Relaxed surfaces of AlCr2O6 (P321)

Miller indices refer to the conventional cell with roughly a = 8.2 Å, c = 4.2 Å. A slab's termination, or an adsorbate's site, needn't be the most stable one. Unless it was free, the lattice is the bulk crystal's, which may come from another functional.

A (0001) slab (9 Al, 18 Cr and 54 O atoms, net moment 27 μB), relaxed in r2SCAN with the first 36 atoms held:
81
Lattice="8.1717 0 0 -4.0858 7.0769 0 0 0 26.7899" pbc="T T F"
O -0.014 1.576 11.241
O -2.714 6.301 11.241
O 2.728 6.277 11.241
O 1.333 3.879 11.345
O -1.393 3.983 11.345
O 0.06 6.292 11.345
O 2.735 1.531 11.368
O 5.478 1.603 11.368
O 4.044 3.943 11.368
Cr 5.597 0 12.357
Cr 1.287 2.229 12.357
Al 4.086 2.359 12.362
Al 0 4.718 12.352
Cr -2.799 4.847 12.357
O -0.042 3.134 13.347
O -1.351 5.546 13.347
O 1.393 5.474 13.347
O 4.146 0.785 13.37
O 2.693 3.094 13.37
O 5.419 3.198 13.37
O 1.372 0.776 13.473
O 6.814 0.8 13.473
O 4.072 5.501 13.473
Al 0 0 14.459
Cr 2.862 0 14.459
Cr -1.431 2.479 14.459
Cr 2.655 4.598 14.459
O -0.014 1.576 15.445
O -2.714 6.301 15.445
O 2.728 6.277 15.445
O 1.333 3.879 15.549
O -1.393 3.983 15.549
O 0.06 6.292 15.549
O 2.735 1.531 15.572
O 5.478 1.603 15.572
O 4.044 3.943 15.572
O 5.453 1.488 7.123
O 2.647 1.61 7.125
O 0.858 3.404 7.131
O 4.157 3.98 7.124
O -1.566 4.632 7.13
O 0.712 6.118 7.131
Al 4.085 2.36 8.029
Cr 5.45 0.18 8.141
Cr 1.515 2.268 8.142
Cr 5.293 4.63 8.142
Al 0 4.718 8.169
O 4.148 0.799 9.096
O 2.704 3.086 9.096
O 5.407 3.192 9.095
O 6.807 0.717 9.189
O 1.304 0.823 9.191
O -0.165 3.134 9.187
O 1.455 5.366 9.188
O 4.147 5.535 9.191
O -1.29 5.653 9.186
Al 0 -0.001 10.197
Cr -1.361 2.47 10.304
Cr 2.628 4.662 10.303
Cr -1.266 7.022 10.302
Cr 1.274 2.23 16.432
Cr -2.739 4.795 16.446
Cr 5.603 0.02 16.49
Al -0.003 4.728 16.493
Al 4.099 2.362 16.568
O 0.003 3.181 17.581
O -1.359 5.453 17.64
O 6.834 0.741 17.718
O 1.293 0.814 17.654
O 4.122 0.878 17.73
O 2.708 3.154 17.717
O 5.34 3.222 17.701
O 1.314 5.481 17.669
Cr -1.347 2.429 18.373
Cr -1.355 7.037 18.38
Cr 2.488 4.606 18.546
O 3.841 5.6 18.568
Al 0.136 0.308 18.971
O -0.681 1.697 19.803
O -2.325 7.02 19.806
O 1.951 4.348 19.985

A (11-20) slab (9 Al, 18 Cr and 54 O atoms, net moment 27 μB), relaxed in r2SCAN with the first 27 atoms held:
81
Lattice="4.2045 0 0 0 14.1538 0 0 0 25.3944" pbc="T T F"
Cr 0 4.598 11.226
Cr 0 9.556 11.226
O 3.092 1.531 11.306
O 1.09 3.094 11.264
O 3.218 6.277 11.299
O 0.986 7.877 11.299
O 3.115 11.06 11.264
O 1.113 12.623 11.306
Cr 0 0 11.434
O 3.092 3.943 12.615
O 0.986 5.501 12.643
O 3.218 8.653 12.643
O 1.113 10.211 12.615
O 1.09 0.785 12.717
Al 2.098 2.359 12.657
Al 0 7.077 12.657
Al 2.107 11.795 12.657
O 3.115 13.369 12.717
Cr 2.102 4.847 13.944
Cr 2.102 9.306 13.944
O 3.092 1.603 14.05
O 1.09 3.198 13.99
O 3.218 6.301 14.029
O 0.986 7.853 14.029
O 3.115 10.956 13.99
O 1.113 12.551 14.05
Cr 2.102 0 14.169
O 3.466 11.8 5.798
O 0.52 2.162 5.987
O 0.362 6.608 6.321
O 1.028 10.29 7.008
O 3.064 4.111 7.064
O 3.061 8.632 7.075
Cr 4.181 11.528 7.152
Cr 4.063 2.784 7.254
Cr 3.984 7.369 7.549
O 0.715 12.952 7.759
O 3.193 1.481 8.171
O 3.022 11.094 8.346
O 1.119 3.205 8.43
O 3.023 6.308 8.471
O 1.035 7.956 8.527
Al 2.042 9.505 8.468
Al 2.202 4.661 8.61
Al 4.125 0.092 8.672
O 3.16 3.811 9.841
O 1.114 5.503 9.818
O 3.048 8.714 9.842
O 1.057 10.393 9.759
O 0.993 0.761 9.865
Cr 2.074 2.257 9.917
O 3.214 13.355 9.859
Cr 2.156 11.866 9.992
Cr 2.089 7.108 10.127
Cr 0.019 11.696 15.214
Cr 4.183 2.433 15.252
O 1.106 5.581 15.436
O 1.086 10.153 15.353
O 0.97 0.819 15.484
O 3.092 3.947 15.466
Cr 4.195 7.098 15.459
O 3.063 8.566 15.521
O 3.219 13.321 15.467
Al 2.051 4.77 16.702
Al 2.012 9.497 16.729
O 3.234 10.903 16.663
O 1.003 12.558 16.723
Al 4.2 14.073 16.834
O 3.213 1.492 16.855
O 1.124 3.163 16.934
O 3.217 6.224 16.915
O 1.124 7.966 17.128
Cr 2.251 11.901 17.723
Cr 1.938 1.988 17.867
Cr 2.126 6.907 18.147
O 1.003 0.707 18.257
O 1.459 5.375 18.348
O 1.62 10.479 18.35
O 3.236 13.082 18.304
O 2.529 2.669 19.135
O 2.945 7.602 19.281
